Relaxed structures: I4/m Zr5Te4(110) on P21/c La2SiO5(10-1)

5 cells of Zr5Te4(110) on 2 of La2SiO5(10-1), with [1-15] along [111]; the film is strained by +0.1% and −1.8% in the plane and +1.0% along its normal. The learned potential PET-MAD placed the film on the substrate, for up to three pairs of terminations. DFT then relaxed up to 6 Å on each side of the interface, with the rest of the substrate held and the rest of the film rigid, and the same atoms of each slab alone.

The interface (48 La, 120 O, 24 Si, 40 Te and 50 Zr atoms), relaxed in r2SCAN+rVV10:
282
Lattice="7.5015 9.6815 0 -7.5015 9.6815 0 0 0 46.08" pbc="T T F"
O 0.63 5.784 6.655
O 0.63 15.466 6.655
O -3.568 12.009 6.931
O 3.933 12.009 6.931
O -4.736 9.475 7.082
O 2.765 9.475 7.082
O -1.836 4.455 7.208
O -1.836 14.136 7.208
O -0.925 9.468 7.31
O 6.577 9.468 7.31
La 2.704 4.431 7.496
La 2.704 14.112 7.496
La 0.912 8.067 7.577
La 0.912 17.749 7.577
Si -0.514 5.23 7.696
Si -0.514 14.911 7.696
Si -4.394 10.903 7.79
Si 3.107 10.903 7.79
La -1.313 2.09 7.972
La -2.766 8.185 7.99
La 4.736 8.185 7.99
La -1.313 11.771 7.972
O -4.616 6.65 8.277
O 2.886 6.65 8.277
O -5.667 11.678 8.391
O 1.835 11.678 8.391
O -0.928 6.587 8.548
O -0.928 16.269 8.548
O 0.354 4.16 8.602
O 0.355 13.841 8.602
O -3.24 10.451 8.908
O 4.261 10.451 8.908
O 3.221 4.271 9.778
O 3.221 13.953 9.778
O -0.315 0.875 10.078
O 0.989 8.155 10.076
O -0.315 10.556 10.078
O 0.989 17.836 10.076
O -1.887 2.994 10.244
O -1.887 12.675 10.244
O -2.798 7.979 10.333
O 4.704 7.979 10.333
La 1.105 2.954 10.588
La 1.105 12.635 10.588
La -4.694 6.578 10.72
La 2.807 6.578 10.72
Si -6.937 9.488 10.941
Si 0.565 9.488 10.941
Si -3.17 13.412 10.87
Si 4.332 13.412 10.87
La -0.928 6.623 11.079
La -0.928 16.304 11.079
La -2.6 10.259 11.212
La 4.902 10.259 11.212
O 0.968 5.253 11.487
O 0.968 14.934 11.487
O -5.661 10.227 11.572
O 1.84 10.227 11.572
O -2.757 5.077 11.702
O -2.757 14.759 11.702
O -4.032 12.355 11.771
O 3.47 12.355 11.771
O -0.531 8.917 12.03
O -0.531 18.598 12.03
O 0.531 2.815 12.967
O 0.531 12.496 12.967
O -3.47 9.059 13.227
O 4.032 9.059 13.227
O -4.744 6.654 13.296
O 2.757 6.654 13.296
O -1.856 11.175 13.432
O 5.646 11.175 13.432
O -0.948 6.493 13.514
O -0.948 16.174 13.514
La -4.905 11.18 13.801
La 2.596 11.18 13.801
La 0.935 5.102 13.915
La 0.935 14.784 13.915
Si -0.585 2.261 14.048
Si -0.585 11.942 14.048
Si -4.335 8.004 14.134
Si 3.166 8.004 14.134
La -2.816 5.163 14.267
La -2.816 14.844 14.267
La -1.155 8.767 14.381
La 6.347 8.767 14.381
O 2.802 3.772 14.668
O 2.802 13.454 14.668
O -5.607 8.772 14.75
O 1.895 8.772 14.75
O -0.994 3.611 14.886
O -0.994 13.292 14.886
O 0.281 1.207 14.955
O 0.281 10.888 14.955
O -3.22 7.45 15.215
O 4.281 7.45 15.215
O -4.281 11.03 16.152
O 3.22 11.03 16.152
O -0.281 7.592 16.411
O -0.281 17.274 16.411
O 0.994 5.188 16.48
O 0.994 14.87 16.48
O -1.895 9.708 16.616
O 5.607 9.708 16.616
O -2.802 5.026 16.698
O -2.802 14.708 16.698
La -6.347 9.714 16.986
La 1.155 9.714 16.986
La 2.816 3.636 17.099
La 2.816 13.317 17.099
Si -3.166 10.476 17.232
Si 4.335 10.476 17.232
Si 0.585 6.538 17.319
Si 0.585 16.219 17.319
La -0.935 3.696 17.452
La -0.935 13.378 17.452
La -2.596 7.3 17.565
La 4.905 7.3 17.565
O 0.948 2.306 17.853
O -5.646 7.306 17.935
O 1.856 7.306 17.935
O 0.948 11.987 17.853
O -4.032 9.422 18.14
O 3.47 9.422 18.14
O -2.757 11.826 18.07
O 4.744 11.826 18.07
O -0.531 5.984 18.399
O -0.531 15.665 18.399
O -6.971 9.563 19.336
O 0.531 9.563 19.336
O -3.434 6.069 19.583
O 2.806 3.715 19.673
O 3.952 6.16 19.696
O 2.806 13.342 19.669
O -0.961 3.56 19.829
O -1.847 8.196 19.786
O 5.721 8.227 19.856
O -0.954 13.235 19.883
La 2.546 8.23 20.147
La -4.888 8.255 20.151
La 0.958 11.818 20.227
La 0.947 2.258 20.337
Si -0.6 8.991 20.411
Si 6.981 9.021 20.464
Si 3.159 14.721 20.465
Si 3.119 5.053 20.587
La -2.815 11.95 20.625
La -1.149 5.76 20.745
La 4.75 11.92 20.792
La -1.133 15.552 20.763
O 1.827 15.497 20.945
O 2.84 10.51 21.035
O -4.699 10.512 21.116
O 1.751 5.672 21.184
O -1.071 10.323 21.241
O 0.318 7.976 21.301
O 6.582 10.359 21.345
O 0.349 17.735 21.473
O -3.301 4.551 21.65
O -3.205 14.195 21.625
O -4.166 7.975 22.387
O 2.932 8.019 22.478
O 1.679 2.857 22.723
O -0.84 3.718 22.682
O 0.806 11.788 22.689
O -0.252 14.343 22.764
O -2.002 16.599 22.815
O -1.566 6.867 22.907
O 4.557 11.559 23.225
O -2.845 11.834 23.182
La 1.567 16.163 23.304
Si 4.103 7.395 23.449
Si -2.948 7.541 23.437
La 2.702 10.278 23.434
La 0.961 6.806 23.452
La -4.68 10.501 23.463
Si 0.649 13.19 23.492
Si 0.41 3.296 23.643
La 6.439 9.572 23.773
La -0.996 10.464 23.811
O 2.115 13.766 23.792
La -2.898 4.098 24.042
La -2.551 14.077 23.962
O 3.365 6.1 24.086
O -2.716 8.99 24.142
O -3.701 6.354 24.242
O 4.404 8.72 24.357
O 0.159 1.9 24.542
O 0.733 9.006 24.456
O 0.569 4.63 24.605
O 0.385 17.655 24.623
O -0.322 12.776 24.755
Zr 0.587 8.96 26.637
Te -4.672 12.998 26.606
Zr 0.455 17.027 26.635
Zr 0.576 5.291 26.704
Te -4.814 9.219 26.709
Te 2.661 11.143 26.655
Zr 0.526 1.512 26.766
Te 2.749 7.192 26.817
Zr 0.472 13.11 26.784
Te 2.583 15.063 26.779
Te -1.569 3.412 27.384
Te -1.521 7.192 27.393
Te 5.95 9.266 27.406
Te -1.474 10.995 27.357
Te -1.542 15.058 27.394
Zr 3.429 5.285 28.821
Zr -4.098 7.265 28.807
Zr 3.396 9.206 28.811
Zr -4.044 11.117 28.798
Zr 3.381 13.063 28.807
Zr 0.978 3.387 29.162
Zr 0.956 7.217 29.242
Zr -6.552 9.213 29.199
Zr 0.96 11.091 29.191
Zr 0.927 15.033 29.243
Zr -1.492 5.294 29.632
Zr -1.458 9.17 29.615
Zr 6.027 11.158 29.62
Zr -1.434 13.032 29.566
Zr -1.475 16.964 29.618
Te -4.05 5.319 31.011
Te 3.466 7.255 31.014
Te -4.04 9.189 31.004
Te 3.454 11.131 31.004
Te -4.027 13.048 30.999
Te -0.8 3.376 31.744
Zr 1.385 5.315 31.692
Te -0.8 7.249 31.744
Zr 1.385 9.188 31.692
Te 6.701 9.185 31.744
Zr -6.117 11.124 31.692
Te -0.8 11.121 31.744
Zr 1.385 13.061 31.692
Te -0.8 14.994 31.744
Zr 1.385 16.933 31.692
Te 2.636 5.351 34.343
Te -4.866 7.288 34.343
Te 2.636 9.224 34.343
Te -4.866 11.16 34.343
Te 2.636 13.097 34.343
Zr 0.452 3.405 34.391
Zr 0.452 7.278 34.391
Zr -7.05 9.214 34.391
Zr 0.452 11.15 34.391
Zr 0.452 15.023 34.391
Te -1.603 5.329 35.125
Te -1.603 9.202 35.125
Te 5.898 11.138 35.125
Te -1.603 13.075 35.125
Te -1.603 16.947 35.125
Zr 3.298 7.282 36.459
Zr -4.204 9.218 36.459
Zr 3.298 11.155 36.459
Zr -4.204 13.091 36.459
Zr 3.298 15.027 36.459
Zr 0.91 1.466 36.857
Zr 0.91 5.339 36.857
Zr 0.91 9.212 36.857
Zr 0.91 13.084 36.857
Zr 0.91 16.957 36.857
Zr -1.477 3.398 37.347
Zr -1.477 7.27 37.347
Zr 6.025 9.207 37.347
Zr -1.477 11.143 37.347
Zr -1.477 15.015 37.347
Te 3.435 5.342 38.685
Te -4.066 7.279 38.685
Te 3.436 9.215 38.685
Te -4.066 11.151 38.685
Te 3.435 13.087 38.685
Zr 1.339 3.403 39.129
Zr 1.339 7.276 39.129
Zr -6.162 9.212 39.129
Zr 1.339 11.148 39.129
Zr 1.339 15.021 39.129
Te -0.777 1.465 39.461
Te -0.777 5.338 39.461
Te -0.777 9.21 39.461
Te -0.777 13.083 39.461
Te -0.777 16.956 39.461

The strained slab of I4/m Zr5Te4(110) alone (40 Te and 50 Zr atoms), relaxed in r2SCAN+rVV10:
90
Lattice="7.5015 9.6815 0 -7.5015 9.6815 0 0 0 25.92" pbc="T T F"
Te 2.683 7.254 6.558
Te -4.818 9.19 6.558
Te 2.683 11.126 6.558
Te -4.819 13.063 6.558
Te 2.683 14.999 6.558
Zr 0.55 1.444 6.883
Zr 0.55 5.317 6.883
Zr 0.55 9.19 6.883
Zr 0.55 13.062 6.883
Zr 0.55 16.935 6.883
Te -1.532 3.38 7.31
Te -1.532 7.253 7.311
Te 5.969 9.189 7.31
Te -1.532 11.126 7.31
Te -1.532 14.998 7.311
Zr 3.416 5.317 8.681
Zr -4.085 7.253 8.681
Zr 3.416 9.19 8.681
Zr -4.085 11.127 8.681
Zr 3.416 13.063 8.681
Zr 0.966 3.38 9.146
Zr 0.966 7.252 9.147
Zr -6.536 9.189 9.146
Zr 0.965 11.125 9.146
Zr 0.966 14.998 9.146
Zr -1.464 5.316 9.533
Zr -1.463 9.189 9.533
Zr 6.038 11.125 9.533
Zr -1.464 13.061 9.533
Zr -1.463 16.934 9.533
Te -4.03 5.318 10.895
Te 3.471 7.255 10.895
Te -4.03 9.191 10.895
Te 3.471 11.127 10.895
Te -4.03 13.064 10.895
Zr 1.4 5.317 11.61
Zr 1.4 9.19 11.61
Zr -6.101 11.126 11.61
Zr 1.4 13.062 11.61
Zr 1.4 16.935 11.61
Te -0.785 3.378 11.662
Te -0.785 7.25 11.662
Te 6.717 9.187 11.662
Te -0.784 11.123 11.662
Te -0.784 14.996 11.662
Zr 0.467 3.407 14.309
Te 2.651 5.353 14.262
Te -4.85 7.289 14.262
Zr 0.467 7.279 14.309
Zr -7.034 9.216 14.309
Te 2.651 9.226 14.262
Te -4.85 11.162 14.262
Zr 0.467 11.152 14.309
Te 2.651 13.098 14.262
Zr 0.467 15.024 14.309
Te -1.588 5.331 15.043
Te -1.588 9.204 15.043
Te 5.914 11.14 15.043
Te -1.588 13.076 15.043
Te -1.588 16.949 15.043
Zr 3.313 7.284 16.378
Zr -4.188 9.22 16.378
Zr 3.313 11.156 16.378
Zr -4.188 13.092 16.378
Zr 3.313 15.029 16.378
Zr 0.925 1.468 16.776
Zr 0.925 5.341 16.776
Zr 0.925 9.213 16.776
Zr 0.925 13.086 16.776
Zr 0.925 16.959 16.776
Zr -1.461 3.399 17.265
Zr -1.461 7.272 17.265
Zr 6.04 9.208 17.265
Zr -1.461 11.145 17.265
Zr -1.461 15.017 17.265
Te 3.451 5.344 18.604
Te -4.05 7.28 18.604
Te 3.451 9.216 18.604
Te -4.05 11.153 18.604
Te 3.451 13.089 18.604
Zr 1.355 3.405 19.047
Zr 1.355 7.277 19.047
Zr -6.146 9.214 19.047
Zr 1.355 11.15 19.047
Zr 1.355 15.023 19.047
Te -0.761 1.467 19.379
Te -0.761 5.339 19.379
Te -0.761 9.212 19.379
Te -0.761 13.085 19.379
Te -0.761 16.957 19.379
